Relaxed structures from a DFT study of Mo on Ru's site at the antiphase boundary on (110) in RuAl (Pm-3m)

They can include metastable forms and reference structures, such as a clean host or a free molecule. Learned potentials proposed many of the starting structures, and made any amorphous part.

A guest at one site (Al66MoRu65), relaxed in r2SCAN:
132
Lattice="0 8.4377 0 -8.9495 0 0 -1.4916 0.5593 23.3739" pbc="T T T"
Ru -8.939 1.81 0.944
Ru -5.96 1.81 0.942
Ru -2.972 1.811 0.942
Al -7.452 3.92 0.947
Al -4.467 3.919 0.948
Al -1.48 3.92 0.947
Ru -8.94 6.029 0.945
Ru -5.957 6.028 0.945
Ru -2.974 6.028 0.944
Al -7.452 8.139 0.943
Al -4.466 8.14 0.941
Al -1.48 8.139 0.942
Al -4.465 1.813 3.04
Ru -5.956 8.141 3.045
Ru -2.971 8.141 3.046
Al -7.453 1.812 3.056
Al -1.476 1.812 3.056
Ru -8.94 3.922 3.06
Ru -5.959 3.921 3.053
Ru -2.97 3.922 3.053
Al -7.449 6.032 3.055
Al -4.466 6.031 3.056
Al -1.48 6.031 3.054
Ru -8.94 8.139 3.053
Ru -5.949 1.818 5.144
Ru -2.982 1.817 5.144
Ru -8.939 1.813 5.167
Al -7.461 3.918 5.184
Al -4.466 3.927 5.163
Al -1.47 3.917 5.184
Ru -8.94 6.027 5.167
Ru -5.963 6.029 5.157
Ru -2.966 6.029 5.155
Al -7.449 8.14 5.163
Al -4.466 8.134 5.152
Al -1.479 8.141 5.163
Al -7.413 1.791 7.219
Al -4.467 1.803 7.246
Al -1.516 1.791 7.217
Al -4.465 6.018 7.242
Ru -5.956 3.92 7.279
Ru -2.976 3.918 7.279
Al -7.449 6.021 7.256
Al -1.483 6.022 7.256
Ru -8.94 8.144 7.307
Ru -5.951 8.125 7.266
Ru -2.979 8.125 7.265
Ru -8.941 3.878 7.389
Al -4.465 3.935 9.318
Al -7.419 8.125 9.309
Al -1.51 8.121 9.307
Al -4.464 8.202 9.312
Ru -5.969 1.817 9.441
Ru -2.956 1.817 9.437
Al -7.36 4.039 9.363
Al -1.571 4.044 9.364
Mo -8.944 1.911 9.512
Ru -8.938 6.055 9.473
Ru -5.922 6.068 9.477
Ru -3.007 6.069 9.478
Ru -7.464 2.364 11.56
Ru -4.471 2.364 11.563
Ru -1.475 2.362 11.557
Ru -7.451 6.574 11.58
Ru -4.471 6.593 11.584
Ru -1.491 6.575 11.582
Al -8.946 4.461 11.726
Al -5.948 4.469 11.748
Al -2.994 4.469 11.749
Al -5.963 8.687 11.726
Al -2.98 8.687 11.727
Al -8.944 8.648 11.752
Al -8.944 2.382 13.78
Al -5.958 2.384 13.788
Al -2.981 2.384 13.789
Ru -7.456 4.494 13.77
Ru -4.47 4.494 13.78
Ru -1.483 4.493 13.771
Al -8.944 6.602 13.797
Al -5.96 6.605 13.799
Al -2.98 6.604 13.8
Ru -7.449 8.709 13.767
Ru -4.469 8.714 13.768
Ru -1.489 8.709 13.766
Ru -7.455 2.375 15.882
Ru -4.471 2.374 15.889
Ru -1.486 2.375 15.883
Al -8.945 4.485 15.889
Al -5.964 4.486 15.889
Al -2.977 4.486 15.888
Ru -7.455 6.594 15.893
Ru -4.471 6.593 15.894
Ru -1.487 6.594 15.893
Al -8.945 8.706 15.884
Al -5.961 8.705 15.886
Al -2.98 8.705 15.885
Al -8.945 2.375 17.989
Al -5.965 2.375 17.991
Al -2.977 2.375 17.99
Ru -7.454 4.485 18.001
Ru -4.472 4.484 18.001
Ru -1.489 4.485 18
Al -8.945 6.594 17.996
Al -5.963 6.594 17.995
Al -2.979 6.594 17.994
Ru -7.454 8.704 17.998
Ru -4.471 8.705 17.999
Ru -1.488 8.704 17.997
Ru -7.454 2.377 20.102
Ru -4.47 2.377 20.102
Ru -1.487 2.378 20.1
Al -8.944 4.485 20.107
Al -5.962 4.485 20.109
Al -2.978 4.486 20.108
Ru -7.454 6.596 20.105
Ru -4.47 6.596 20.104
Ru -1.487 6.596 20.103
Al -8.944 8.705 20.104
Al -5.962 8.705 20.106
Al -2.977 8.705 20.105
Al -8.945 2.374 22.209
Al -5.96 2.373 22.21
Al -2.974 2.373 22.209
Ru -7.451 4.483 22.214
Ru -4.468 4.483 22.214
Ru -1.485 4.484 22.212
Al -8.942 6.592 22.211
Al -5.96 6.593 22.211
Al -2.976 6.592 22.211
Ru -7.452 8.702 22.211
Ru -4.467 8.702 22.211
Ru -1.484 8.701 22.21

A guest at one site (Al66MoRu65), relaxed in r2SCAN:
132
Lattice="0 8.4377 0 -8.9495 0 0 -1.4916 0.5593 23.3739" pbc="T T T"
Ru -5.959 1.816 0.935
Ru -2.972 1.817 0.935
Al -7.458 3.926 0.948
Al -1.473 3.926 0.947
Ru -5.958 6.033 0.935
Ru -2.972 6.032 0.935
Al -7.464 8.144 0.927
Al -4.465 8.145 0.855
Al -1.468 8.145 0.927
Ru -8.939 1.819 0.953
Al -4.466 3.925 0.954
Ru -8.939 6.032 0.952
Ru -5.982 3.928 3.047
Ru -2.946 3.928 3.046
Ru -5.896 8.147 2.961
Ru -3.031 8.146 2.964
Al -7.447 1.814 3.061
Al -1.483 1.813 3.059
Al -4.465 1.858 3.055
Ru -8.939 3.927 3.099
Al -7.449 6.042 3.061
Al -4.465 5.999 3.054
Al -1.481 6.043 3.06
Ru -8.941 8.148 3.055
Al -7.253 8.14 4.967
Al -1.678 8.14 4.979
Al -4.466 3.923 5.138
Ru -5.956 1.834 5.165
Ru -2.974 1.835 5.164
Al -7.453 3.928 5.18
Al -1.479 3.928 5.18
Ru -5.951 6.023 5.166
Ru -2.98 6.022 5.166
Al -4.466 8.146 5.155
Ru -8.942 1.639 5.336
Ru -8.941 6.204 5.323
Mo -8.925 8.167 6.984
Al -4.466 1.785 7.262
Al -7.347 1.919 7.32
Al -1.585 1.91 7.319
Ru -8.942 3.922 7.281
Ru -5.916 3.929 7.295
Ru -3.015 3.928 7.296
Al -7.364 5.941 7.314
Al -1.569 5.949 7.314
Al -4.467 6.066 7.268
Ru -6.039 8.144 7.28
Ru -2.909 8.143 7.279
Al -7.439 3.947 9.333
Al -1.49 3.947 9.333
Al -4.466 8.165 9.298
Al -1.477 8.171 9.349
Al -4.463 3.959 9.356
Al -7.449 8.173 9.362
Ru -8.938 1.803 9.459
Ru -5.942 1.825 9.499
Ru -2.983 1.823 9.499
Ru -8.939 6.057 9.457
Ru -5.952 6.055 9.499
Ru -2.976 6.058 9.499
Ru -7.459 2.356 11.576
Ru -4.471 2.358 11.593
Ru -1.486 2.357 11.578
Ru -7.458 6.578 11.582
Ru -4.472 6.57 11.594
Ru -1.487 6.577 11.583
Al -8.946 4.459 11.736
Al -5.967 4.451 11.747
Al -2.976 4.452 11.749
Al -8.947 8.675 11.743
Al -5.959 8.668 11.743
Al -2.982 8.666 11.742
Al -8.944 2.379 13.798
Al -5.965 2.379 13.8
Al -2.974 2.379 13.801
Ru -7.454 4.488 13.774
Ru -4.47 4.485 13.777
Ru -1.484 4.487 13.775
Al -8.944 6.599 13.801
Al -5.962 6.597 13.802
Al -2.977 6.597 13.802
Ru -7.452 8.706 13.774
Ru -4.469 8.706 13.775
Ru -1.485 8.706 13.775
Ru -7.454 2.369 15.892
Ru -4.471 2.369 15.891
Ru -1.486 2.369 15.892
Al -8.943 4.481 15.89
Al -5.963 4.481 15.89
Al -2.979 4.481 15.889
Ru -7.454 6.588 15.893
Ru -4.471 6.588 15.893
Ru -1.487 6.588 15.893
Al -8.943 8.7 15.888
Al -5.962 8.7 15.889
Al -2.979 8.7 15.888
Al -8.944 2.373 17.994
Al -5.962 2.373 17.995
Al -2.98 2.374 17.993
Ru -7.454 4.483 18.001
Ru -4.471 4.483 18
Ru -1.488 4.483 17.998
Al -8.944 6.592 17.994
Al -5.962 6.592 17.995
Al -2.98 6.592 17.993
Ru -7.453 8.702 17.997
Ru -4.471 8.702 17.997
Ru -1.488 8.702 17.994
Ru -7.454 2.379 20.104
Ru -4.469 2.378 20.104
Ru -1.487 2.379 20.1
Al -8.944 4.486 20.105
Al -5.96 4.485 20.105
Al -2.978 4.486 20.105
Ru -7.454 6.596 20.104
Ru -4.469 6.596 20.104
Ru -1.487 6.594 20.1
Al -8.949 8.704 20.092
Al -5.962 8.705 20.096
Al -2.971 8.704 20.092
Al -8.95 2.377 22.213
Al -5.959 2.375 22.208
Al -2.969 2.377 22.213
Ru -7.449 4.484 22.211
Ru -4.468 4.484 22.211
Ru -1.485 4.485 22.207
Al -8.949 6.592 22.212
Al -5.959 6.594 22.207
Al -2.969 6.593 22.213
Ru -7.462 8.703 22.187
Ru -4.457 8.703 22.185
Ru -1.484 8.703 22.196

A guest at one site (Al66MoRu65), relaxed in r2SCAN:
132
Lattice="0 8.4377 0 -8.9495 0 0 -1.4916 0.5593 23.3739" pbc="T T T"
Ru -8.942 1.813 0.942
Ru -5.901 1.814 0.861
Ru -3.028 1.814 0.866
Al -4.465 3.96 0.94
Ru -5.98 6.033 0.939
Ru -2.949 6.033 0.937
Al -4.466 8.108 0.943
Al -7.452 3.923 0.953
Al -1.481 3.921 0.951
Ru -8.941 6.034 0.994
Al -7.451 8.147 0.952
Al -1.482 8.148 0.952
Al -7.272 1.823 2.869
Al -1.657 1.821 2.881
Al -4.464 6.038 3.021
Al -4.467 1.816 3.061
Ru -5.95 3.94 3.052
Ru -2.979 3.94 3.051
Al -7.455 6.035 3.075
Al -1.477 6.036 3.077
Ru -5.954 8.133 3.052
Ru -2.977 8.133 3.051
Ru -8.941 3.767 3.199
Ru -8.939 8.316 3.21
Mo -8.923 1.803 4.933
Ru -6.072 1.816 5.164
Ru -2.878 1.817 5.163
Al -4.466 3.875 5.173
Al -7.361 4.034 5.207
Al -1.569 4.023 5.207
Ru -8.942 6.039 5.162
Ru -5.897 6.034 5.168
Ru -3.03 6.033 5.17
Al -7.352 8.029 5.213
Al -1.579 8.039 5.212
Al -4.465 8.189 5.173
Al -4.467 1.808 7.241
Ru -8.94 3.886 7.244
Ru -8.94 8.178 7.245
Al -7.429 1.81 7.32
Al -1.501 1.81 7.307
Ru -5.947 3.913 7.306
Ru -2.985 3.913 7.305
Al -7.444 6.028 7.261
Al -4.465 6.027 7.293
Al -1.489 6.028 7.262
Ru -5.948 8.143 7.309
Ru -2.985 8.143 7.308
Al -7.456 3.948 9.318
Al -1.472 3.947 9.316
Al -4.464 3.955 9.346
Al -7.459 8.167 9.32
Al -4.464 8.167 9.346
Al -1.47 8.167 9.319
Ru -8.941 1.827 9.484
Ru -5.949 1.829 9.496
Ru -2.977 1.829 9.496
Ru -8.939 6.04 9.468
Ru -5.964 6.046 9.488
Ru -2.963 6.046 9.489
Ru -7.451 2.359 11.583
Ru -4.471 2.36 11.591
Ru -1.49 2.359 11.585
Ru -7.457 6.578 11.575
Ru -4.472 6.576 11.583
Ru -1.487 6.579 11.578
Al -8.946 4.457 11.73
Al -5.965 4.455 11.739
Al -2.977 4.455 11.738
Al -8.946 8.676 11.736
Al -5.965 8.67 11.738
Al -2.978 8.671 11.739
Al -8.943 2.382 13.795
Al -5.963 2.383 13.798
Al -2.978 2.382 13.797
Ru -7.454 4.491 13.771
Ru -4.47 4.491 13.773
Ru -1.485 4.491 13.77
Al -8.943 6.601 13.794
Al -5.963 6.601 13.796
Al -2.978 6.601 13.796
Ru -7.453 8.709 13.772
Ru -4.47 8.708 13.772
Ru -1.486 8.709 13.772
Ru -7.454 2.373 15.888
Ru -4.471 2.373 15.887
Ru -1.487 2.373 15.885
Al -8.944 4.484 15.886
Al -5.962 4.484 15.887
Al -2.978 4.485 15.885
Ru -7.454 6.592 15.89
Ru -4.471 6.591 15.89
Ru -1.487 6.592 15.888
Al -8.943 8.704 15.886
Al -5.962 8.704 15.887
Al -2.98 8.703 15.886
Al -8.95 2.375 17.98
Al -5.962 2.376 17.983
Al -2.974 2.375 17.98
Ru -7.455 4.487 17.999
Ru -4.47 4.487 17.999
Ru -1.488 4.487 17.994
Al -8.946 6.594 17.993
Al -5.962 6.594 17.994
Al -2.978 6.594 17.992
Ru -7.455 8.703 17.999
Ru -4.47 8.703 17.999
Ru -1.487 8.702 17.994
Ru -7.463 2.379 20.081
Ru -4.461 2.379 20.079
Ru -1.486 2.378 20.089
Al -8.951 4.488 20.105
Al -5.961 4.487 20.102
Al -2.97 4.487 20.106
Ru -7.453 6.598 20.104
Ru -4.468 6.598 20.105
Ru -1.487 6.597 20.101
Al -8.951 8.705 20.106
Al -5.961 8.706 20.102
Al -2.971 8.705 20.106
Al -5.957 2.377 22.129
Al -8.956 2.376 22.194
Al -2.964 2.376 22.194
Ru -7.455 4.486 22.203
Ru -4.465 4.487 22.202
Ru -1.483 4.488 22.217
Al -8.954 6.595 22.219
Al -5.96 6.594 22.22
Al -2.963 6.595 22.219
Ru -7.453 8.703 22.203
Ru -4.465 8.702 22.203
Ru -1.484 8.701 22.216

A guest at one site (Al66MoRu65), relaxed in r2SCAN:
132
Lattice="0 8.4377 0 -8.9495 0 0 -1.4916 0.5593 23.3739" pbc="T T T"
Ru -6.056 1.834 0.947
Ru -2.844 1.836 0.943
Al -4.466 3.911 0.944
Al -7.278 4.098 0.941
Al -1.654 4.116 0.942
Ru -8.937 6.029 0.948
Ru -5.891 6.1 0.944
Ru -3.045 6.1 0.947
Al -7.437 8.116 0.944
Al -1.495 8.099 0.944
Al -4.464 8.251 0.941
Mo -8.965 2.04 0.955
Ru -8.94 3.771 2.888
Al -4.463 1.811 3.048
Ru -8.938 8.182 3.018
Ru -5.953 3.92 3.071
Ru -2.975 3.92 3.069
Al -7.448 6.033 3.053
Al -4.466 6.017 3.103
Al -1.48 6.033 3.054
Ru -5.942 8.128 3.055
Ru -2.986 8.129 3.054
Al -7.357 1.77 3.17
Al -1.574 1.769 3.185
Ru -8.939 6.017 5.14
Ru -8.938 1.816 5.176
Ru -5.926 1.812 5.205
Ru -3.006 1.812 5.21
Al -7.454 3.912 5.158
Al -4.465 3.939 5.179
Al -1.477 3.913 5.158
Ru -5.973 6.032 5.177
Ru -2.958 6.031 5.175
Al -7.449 8.138 5.164
Al -4.465 8.118 5.177
Al -1.482 8.137 5.165
Al -7.452 1.803 7.269
Al -4.468 1.803 7.304
Al -1.48 1.803 7.269
Ru -8.942 3.918 7.28
Ru -5.961 3.915 7.291
Ru -2.973 3.915 7.291
Al -7.456 6.022 7.259
Al -4.466 6.023 7.26
Al -1.478 6.022 7.258
Ru -8.941 8.132 7.283
Ru -5.959 8.133 7.295
Ru -2.974 8.134 7.294
Al -7.453 3.947 9.32
Al -4.465 3.948 9.323
Al -1.478 3.947 9.32
Al -7.451 8.165 9.322
Al -4.465 8.164 9.326
Al -1.479 8.165 9.321
Ru -8.939 1.822 9.482
Ru -5.959 1.825 9.488
Ru -2.97 1.824 9.488
Ru -8.939 6.044 9.479
Ru -5.957 6.042 9.48
Ru -2.972 6.041 9.479
Ru -7.456 2.361 11.579
Ru -4.472 2.362 11.58
Ru -1.487 2.362 11.578
Ru -7.454 6.579 11.576
Ru -4.472 6.579 11.574
Ru -1.488 6.578 11.574
Al -8.945 4.457 11.732
Al -5.963 4.456 11.732
Al -2.98 4.457 11.731
Al -8.945 8.674 11.731
Al -5.963 8.674 11.734
Al -2.979 8.674 11.732
Al -8.947 2.381 13.787
Al -5.962 2.381 13.79
Al -2.975 2.381 13.787
Ru -7.453 4.49 13.769
Ru -4.469 4.489 13.769
Ru -1.487 4.49 13.766
Al -8.944 6.6 13.79
Al -5.961 6.6 13.792
Al -2.979 6.6 13.789
Ru -7.453 8.707 13.768
Ru -4.469 8.708 13.767
Ru -1.486 8.705 13.765
Ru -7.458 2.374 15.876
Ru -4.466 2.373 15.876
Ru -1.487 2.373 15.879
Al -8.95 4.485 15.883
Al -5.962 4.484 15.884
Al -2.973 4.485 15.884
Ru -7.453 6.591 15.887
Ru -4.47 6.591 15.887
Ru -1.488 6.593 15.88
Al -8.948 8.703 15.883
Al -5.962 8.704 15.881
Al -2.975 8.704 15.882
Al -5.963 2.374 17.946
Al -8.952 2.372 17.979
Al -2.97 2.373 17.98
Ru -7.46 4.485 17.992
Ru -4.466 4.485 17.992
Ru -1.486 4.486 18
Al -8.955 6.593 17.991
Al -5.962 6.592 17.993
Al -2.968 6.592 17.991
Ru -7.456 8.702 17.99
Ru -4.469 8.702 17.989
Ru -1.488 8.7 17.994
Ru -7.425 2.377 20.058
Ru -4.502 2.376 20.055
Ru -1.484 2.378 20.092
Al -8.956 4.479 20.117
Al -5.961 4.504 20.09
Al -2.967 4.478 20.113
Ru -7.47 6.594 20.089
Ru -4.453 6.595 20.089
Ru -1.487 6.583 20.125
Al -8.948 8.702 20.106
Al -5.962 8.684 20.096
Al -2.972 8.703 20.104
Al -8.859 2.335 22.105
Al -3.06 2.333 22.086
Al -5.959 2.371 22.22
Ru -7.444 4.482 22.191
Ru -4.472 4.481 22.191
Al -8.945 6.592 22.215
Al -5.959 6.582 22.167
Al -2.974 6.594 22.216
Ru -7.441 8.69 22.206
Ru -4.477 8.692 22.204
Ru -1.484 8.74 22.246
Ru -1.487 4.344 22.368

A guest at one site (Al66MoRu65), relaxed in r2SCAN:
132
Lattice="0 8.4377 0 -8.9495 0 0 -1.4916 0.5593 23.3739" pbc="T T T"
Ru -5.956 1.72 0.853
Al -7.446 3.92 0.94
Al -4.469 3.92 0.94
Ru -5.956 6.112 0.862
Al -1.482 8.14 0.931
Ru -8.946 1.812 0.954
Ru -2.967 1.812 0.955
Al -1.483 3.919 0.983
Ru -8.949 6.027 0.956
Ru -2.965 6.027 0.957
Al -7.531 8.136 1.064
Al -4.384 8.137 1.067
Al -7.441 1.811 3.049
Al -4.472 1.81 3.049
Ru -5.956 3.921 3.027
Al -1.481 1.833 3.065
Ru -8.924 3.921 3.062
Ru -2.988 3.921 3.063
Al -7.441 6.032 3.05
Al -4.472 6.033 3.051
Al -1.481 6.01 3.068
Ru -8.973 8.14 3.099
Ru -5.957 8.141 3.068
Ru -2.938 8.14 3.098
Ru -8.937 1.815 5.168
Ru -5.956 1.816 5.162
Ru -2.976 1.816 5.167
Al -7.439 3.922 5.163
Al -4.476 3.922 5.163
Al -1.481 3.922 5.164
Ru -8.937 6.033 5.168
Ru -5.957 6.032 5.162
Ru -2.976 6.032 5.168
Al -7.444 8.141 5.178
Al -4.47 8.14 5.178
Al -1.482 8.141 5.213
Al -7.446 1.806 7.259
Al -4.469 1.806 7.259
Al -1.483 1.805 7.26
Ru -8.941 3.916 7.283
Ru -5.957 3.916 7.287
Ru -2.974 3.916 7.282
Al -7.445 6.023 7.259
Al -4.47 6.023 7.258
Al -1.483 6.024 7.26
Ru -8.937 8.135 7.297
Ru -5.958 8.135 7.292
Ru -2.979 8.135 7.297
Al -7.448 3.951 9.32
Al -4.464 3.951 9.32
Al -1.482 3.951 9.319
Al -7.444 8.17 9.326
Al -4.468 8.17 9.328
Al -1.481 8.169 9.326
Ru -8.938 1.829 9.476
Ru -5.955 1.829 9.478
Ru -2.972 1.828 9.477
Ru -8.938 6.045 9.475
Ru -5.955 6.045 9.478
Ru -2.973 6.046 9.476
Ru -7.455 2.364 11.572
Ru -4.472 2.364 11.574
Ru -1.488 2.363 11.574
Ru -7.455 6.58 11.572
Ru -4.472 6.581 11.574
Ru -1.488 6.582 11.573
Al -8.946 4.459 11.73
Al -5.962 4.458 11.73
Al -2.979 4.459 11.731
Al -8.942 8.677 11.722
Al -5.966 8.677 11.723
Al -2.98 8.678 11.724
Al -8.941 2.386 13.792
Al -5.965 2.386 13.791
Al -2.978 2.385 13.79
Ru -7.453 4.493 13.763
Ru -4.469 4.493 13.767
Ru -1.486 4.493 13.768
Al -8.941 6.604 13.791
Al -5.965 6.604 13.791
Al -2.978 6.604 13.79
Ru -7.452 8.712 13.758
Ru -4.474 8.712 13.753
Ru -1.482 8.713 13.753
Al -2.978 8.706 15.837
Ru -7.453 2.378 15.888
Ru -4.473 2.377 15.882
Ru -1.485 2.377 15.882
Al -8.934 4.487 15.887
Al -5.972 4.488 15.887
Al -2.979 4.488 15.886
Ru -7.454 6.593 15.888
Ru -4.473 6.594 15.882
Ru -1.484 6.594 15.883
Al -8.94 8.707 15.872
Al -5.966 8.706 15.872
Al -8.938 2.376 17.998
Al -5.969 2.377 18
Al -2.979 2.399 17.982
Ru -7.454 4.489 18.023
Ru -4.486 4.488 17.988
Ru -1.472 4.489 17.987
Al -8.938 6.599 18.001
Al -5.969 6.599 18.001
Al -2.98 6.576 17.985
Ru -7.454 8.706 17.982
Ru -4.438 8.707 17.951
Ru -1.522 8.707 17.952
Al -9.026 8.71 19.983
Al -5.879 8.711 19.986
Ru -4.461 2.383 20.094
Ru -1.495 2.383 20.093
Al -8.942 4.49 20.11
Al -5.964 4.489 20.11
Al -2.977 4.49 20.067
Ru -4.464 6.597 20.096
Ru -1.493 6.598 20.095
Al -2.979 8.707 20.119
Ru -7.454 2.297 20.188
Ru -7.454 6.69 20.197
Al -2.976 2.319 22.212
Al -9.027 2.484 22.209
Al -5.874 2.484 22.208
Ru -7.451 4.484 22.212
Ru -4.405 4.485 22.211
Ru -1.547 4.484 22.212
Al -9.027 6.485 22.216
Al -5.875 6.484 22.215
Al -2.976 6.649 22.212
Ru -10.309 8.703 22.21
Mo -7.451 8.703 22.212
Ru -4.593 8.703 22.214
